Relaxed structures: I41/a SrZnF4(112) on P41212 TeO2(110)

1 cell of SrZnF4(112) on 1 of TeO2(110), with [11-1] along [1-10]; the film is strained by −1.0% and −2.6% in the plane and +2.1% along its normal. The learned potential PET-MAD placed the film on the substrate, for up to three pairs of terminations. DFT then relaxed up to 6 Å on each side of the interface, with the rest of the substrate held and the rest of the film rigid, and the same atoms of each slab alone.

The interface (48 F, 48 O, 12 Sr, 24 Te and 12 Zn atoms), relaxed in r2SCAN+rVV10:
144
Lattice="6.7541 0 0 0 7.6001 0 0 0 56" pbc="T T F"
O 4.801 0.999 7.617
Te 0.072 0.448 8.08
Te 3.284 1.982 8.085
O 2.216 0.449 8.349
O 0.128 1.951 9.193
O 6.411 6.646 9.218
O 3.731 2.397 9.896
O 2.911 5.323 9.959
O 5.436 4.394 10.704
O 1.33 3.455 11.046
Te 3.364 4.003 11.122
Te 6.614 5.776 11.215
Te 0.114 2.041 11.32
Te 3.362 7.571 11.41
O 1.271 0.549 11.489
O 5.359 7.1 11.771
O 3.705 1.386 12.635
O 2.868 6.176 12.619
O 6.356 5.154 13.254
O 0.426 2.323 13.395
O 4.713 3.311 14.261
O 2.041 4.289 14.261
Te 0 3.8 14.514
Te 3.531 1.9 14.668
Te 3.223 5.7 14.668
Te 0 0 14.822
O 4.713 0.489 15.075
O 2.041 7.111 15.075
O 0.407 1.411 16.004
O 6.347 6.189 16.004
O 3.784 2.389 16.709
O 2.97 5.211 16.709
O 1.336 3.311 17.638
O 5.418 4.289 17.638
Te 3.377 3.8 17.891
Te 0.154 1.9 18.045
Te 6.6 5.7 18.045
Te 3.377 0 18.199
O 1.336 0.489 18.452
O 5.418 7.111 18.452
O 3.784 1.411 19.381
O 2.97 6.189 19.381
O 0.407 2.389 20.086
O 6.347 5.211 20.086
O 4.713 3.311 21.015
O 2.041 4.289 21.015
Te 0 3.8 21.268
Te 3.531 1.9 21.422
Te 3.223 5.7 21.422
Te 0 0 21.576
O 4.713 0.489 21.829
O 2.041 7.111 21.829
O 6.253 6.114 22.639
O 0.401 1.326 22.855
O 3.992 2.402 23.48
O 3.158 5.198 23.483
O 1.496 3.269 24.261
Te 3.442 3.759 24.675
Te 0.034 5.869 24.679
O 5.593 4.406 24.82
Te 0.267 1.944 24.885
Te 3.57 0.16 25.108
O 5.592 7.274 25.101
O 1.451 0.576 25.376
O 3.961 1.533 26.231
O 3.275 6.265 26.427
O 0.413 5.733 26.688
O 0.682 2.787 26.835
Te 6.747 4.224 27.768
Te 2.587 6.463 28.232
O 1.764 4.663 28.566
O 4.229 6.042 28.953
F 6.638 2.975 29.705
F 6.29 0.012 30.361
F 2.084 6.331 30.597
F 2.447 1.655 30.706
Zn 4.849 5.95 30.811
Sr 4.858 1.909 31.04
Sr 1.588 3.955 31.108
F 3.989 4.17 31.141
Zn 1.184 0.306 31.307
F 6.405 5.264 31.828
F 4.252 7.343 32.027
F 0.219 2.02 32.338
F 1.423 7.339 33.139
F 4.201 2.228 33.417
F 1.802 4.029 33.524
F 4.448 5.331 34.107
Zn 0.187 1.859 34.283
Sr 0.086 5.636 34.304
Sr 3.533 7.575 34.34
Zn 3.482 3.71 34.414
F 5.925 0.291 34.667
F 1.895 1.652 35.135
F 6.244 3.406 35.169
F 2.175 5.913 35.635
F 3.565 3.431 36.293
F 6.252 5.955 36.728
F 3.872 0.189 36.786
F 6.559 1.487 37.315
Zn 2.248 5.656 37.533
Sr 2.199 1.811 37.594
Sr 5.609 3.733 37.594
Zn 5.561 7.486 37.656
F 1.248 4.059 37.881
F 3.936 5.353 38.406
F 1.561 7.187 38.461
F 4.244 2.114 38.898
F 5.633 7.231 39.556
F 1.567 2.155 39.992
F 5.94 3.989 40.049
F 1.873 5.287 40.578
Zn 4.317 1.856 40.796
Zn 0.876 3.686 40.919
Sr 4.268 5.611 40.857
Sr 0.923 7.533 40.858
F 3.317 0.259 41.145
F 6.005 1.553 41.669
F 3.629 3.387 41.724
F 6.312 5.913 42.161
F 0.948 3.431 42.819
F 1.255 0.189 43.313
F 3.635 5.955 43.255
F 3.95 1.472 43.848
Sr 6.348 1.855 44.138
Sr 2.993 3.7 44.08
Zn 6.433 5.713 44.086
Zn 2.922 7.476 44.213
F 5.403 4.111 44.452
F 1.4 5.386 44.89
F 5.759 7.274 44.976
F 1.643 1.931 45.455
F 3.182 7.073 46.066
F 3.283 3.762 46.466
F 5.687 2.259 46.597
F 6.27 5.391 46.821
Zn 5.069 3.961 47.204
Zn 1.812 1.857 47.399
Sr 1.847 5.517 47.388
Sr 5.174 7.565 47.361
F 0.822 0.175 47.809
F 3.455 1.374 48.216
F 0.983 3.397 48.151
F 4.18 5.38 48.325

The strained slab of I41/a SrZnF4(112) alone (48 F, 12 Sr and 12 Zn atoms), relaxed in r2SCAN+rVV10:
72
Lattice="6.7541 0 0 0 7.6001 0 0 0 32" pbc="T T F"
F 5.751 3.962 6.932
F 6.488 0.374 7.011
F 2.195 5.945 7.104
F 2.361 1.56 7.439
Sr 1.329 3.812 7.848
Sr 4.764 1.785 7.867
Zn 1.36 7.486 7.852
Zn 4.856 5.38 8.062
F 3.653 3.947 8.413
F 4.257 7.099 8.639
F 6.656 5.585 8.76
F 0.004 2.247 9.173
F 1.548 7.397 9.791
F 4.183 2.081 10.258
F 1.774 3.943 10.345
F 4.533 5.244 10.747
Zn 0.253 1.881 11.039
Zn 3.506 3.645 11.144
Sr 0.195 5.656 11.147
Sr 3.595 7.5 11.096
F 5.99 0.277 11.393
F 1.922 1.545 11.931
F 6.294 3.412 11.974
F 2.238 5.902 12.403
F 3.628 3.419 13.061
F 6.315 5.944 13.497
F 3.935 0.178 13.554
F 6.621 1.476 14.083
Zn 2.311 5.645 14.301
Sr 2.262 1.8 14.362
Sr 5.672 3.722 14.363
Zn 5.624 7.474 14.424
F 1.311 4.047 14.65
F 3.999 5.341 15.174
F 1.623 7.176 15.229
F 4.307 2.102 15.666
F 5.696 7.219 16.324
F 1.629 2.144 16.76
F 6.003 3.978 16.818
F 1.936 5.276 17.347
Zn 4.38 1.845 17.565
Sr 4.33 5.6 17.626
Sr 0.986 7.522 17.626
Zn 0.939 3.674 17.688
F 3.38 0.247 17.913
F 6.067 1.541 18.438
F 3.692 3.376 18.493
F 6.375 5.902 18.93
F 1.011 3.419 19.588
F 3.698 5.944 20.023
F 1.318 0.178 20.081
F 4.013 1.46 20.616
Sr 3.056 3.689 20.849
Sr 6.41 1.843 20.907
Zn 6.495 5.701 20.854
Zn 2.985 7.465 20.981
F 5.466 4.099 21.22
F 1.463 5.374 21.658
F 5.822 7.262 21.745
F 1.706 1.919 22.223
F 3.245 7.061 22.834
F 3.345 3.75 23.235
F 5.75 2.247 23.366
F 6.333 5.38 23.589
Zn 5.132 3.95 23.972
Sr 5.237 7.554 24.129
Zn 1.875 1.845 24.168
Sr 1.91 5.505 24.156
F 0.885 0.164 24.577
F 1.046 3.385 24.919
F 3.518 1.363 24.984
F 4.243 5.369 25.093

The interface (48 F, 48 O, 12 Sr, 24 Te and 12 Zn atoms), relaxed in r2SCAN+rVV10:
144
Lattice="6.7541 0 0 0 7.6001 0 0 0 56" pbc="T T F"
O 5.139 2.938 7.502
Te 3.637 2.231 8.198
Te 6.246 7.58 8.307
O 4.346 0.399 8.504
O 0.322 1.213 9.424
O 6.204 6.059 9.374
O 3.799 2.478 10.107
O 2.92 5.314 10.21
O 1.272 3.252 10.979
O 5.357 4.215 11.232
Te 3.271 3.938 11.358
Te 0.089 1.886 11.498
Te 6.542 5.653 11.455
Te 3.306 7.555 11.627
O 1.258 0.441 11.928
O 5.351 7.076 11.856
O 3.745 1.356 12.847
O 2.918 6.146 12.845
O 0.411 2.395 13.512
O 6.377 5.246 13.555
O 4.713 3.311 14.469
O 2.041 4.289 14.469
Te 0 3.8 14.721
Te 3.531 1.9 14.876
Te 3.223 5.7 14.876
Te 0 0 15.03
O 4.713 0.489 15.283
O 2.041 7.111 15.283
O 0.407 1.411 16.212
O 6.347 6.189 16.212
O 3.784 2.389 16.917
O 2.97 5.211 16.917
O 1.336 3.311 17.846
O 5.418 4.289 17.846
Te 3.377 3.8 18.099
Te 0.154 1.9 18.253
Te 6.6 5.7 18.253
Te 3.377 0 18.407
O 1.336 0.489 18.66
O 5.418 7.111 18.66
O 3.784 1.411 19.589
O 2.97 6.189 19.589
O 0.407 2.389 20.294
O 6.347 5.211 20.294
O 4.713 3.311 21.223
O 2.041 4.289 21.223
Te 0 3.8 21.476
Te 3.531 1.9 21.63
Te 3.223 5.7 21.63
Te 0 0 21.784
O 4.713 0.489 22.037
O 2.041 7.111 22.037
O 0.382 1.425 22.969
O 6.318 6.194 22.969
O 3.897 2.367 23.674
O 3.077 5.178 23.676
O 1.441 3.291 24.544
O 5.531 4.265 24.75
Te 3.453 3.761 24.87
Te 0.251 1.902 25.034
Te 6.709 5.735 25.007
Te 3.517 0.178 25.201
O 1.442 0.484 25.344
O 5.511 7.091 25.527
O 3.897 1.533 26.342
O 2.968 6.307 26.49
O 0.601 2.469 27.056
O 6.731 5.28 27.061
Te 0.444 3.884 28.225
Te 3.534 5.843 28.234
O 2.399 4.259 28.399
O 2.523 7.029 29.178
F 0.928 2.212 29.871
F 5.272 6.684 30.352
F 4.93 3.616 30.729
F 0.973 5.171 30.747
Zn 2.449 7.016 31.095
Sr 5.859 1.318 31.176
Sr 2.51 3.318 31.277
Zn 5.903 5.179 31.361
F 3.455 1.085 31.456
F 0.902 0.002 32.091
F 3.314 5.552 32.059
F 0.382 3.091 32.525
F 5.871 5.553 33.232
F 5.505 1.177 33.626
F 3.153 3.046 33.635
F 2.865 7.505 34.259
Zn 0.398 3.367 34.416
Sr 3.802 5.28 34.499
Sr 0.466 7.215 34.487
Zn 3.864 1.512 34.558
F 1.402 4.962 34.76
F 5.46 3.629 35.293
F 1.07 1.831 35.352
F 5.162 6.925 35.789
F 3.773 1.808 36.447
F 3.466 5.049 36.941
F 1.085 6.883 36.883
F 0.779 3.751 37.47
Sr 1.728 1.506 37.749
Sr 5.138 3.427 37.749
Zn 5.089 7.183 37.688
Zn 1.776 5.353 37.811
F 6.089 1.18 38.036
F 5.777 5.651 38.616
F 3.401 7.486 38.56
F 3.094 3.125 39.053
F 1.704 5.608 39.711
F 5.771 3.083 40.147
F 1.397 1.249 40.204
F 5.465 7.551 40.733
Zn 3.021 3.382 40.951
Sr 6.414 5.306 41.013
Sr 3.07 7.228 41.012
Zn 6.462 1.553 41.074
F 4.021 4.98 41.299
F 1.333 3.686 41.824
F 3.708 1.851 41.879
F 1.025 6.925 42.316
F 6.39 1.808 42.974
F 3.702 6.883 43.41
F 6.083 5.049 43.468
F 3.387 3.767 44.002
Sr 4.344 1.538 44.235
Zn 0.905 7.126 44.241
Sr 0.99 3.384 44.293
Zn 4.415 5.363 44.367
F 1.934 1.128 44.606
F 5.937 7.453 45.044
F 1.578 5.565 45.131
F 5.694 3.308 45.609
F 4.155 5.766 46.221
F 4.055 1.477 46.621
F 1.651 2.98 46.752
F 1.067 7.448 46.975
Zn 2.268 1.278 47.359
Sr 2.163 5.273 47.516
Sr 5.49 7.322 47.542
Zn 5.526 3.382 47.554
F 6.515 5.063 47.963
F 6.355 1.842 48.305
F 3.882 3.865 48.37
F 3.157 7.459 48.48
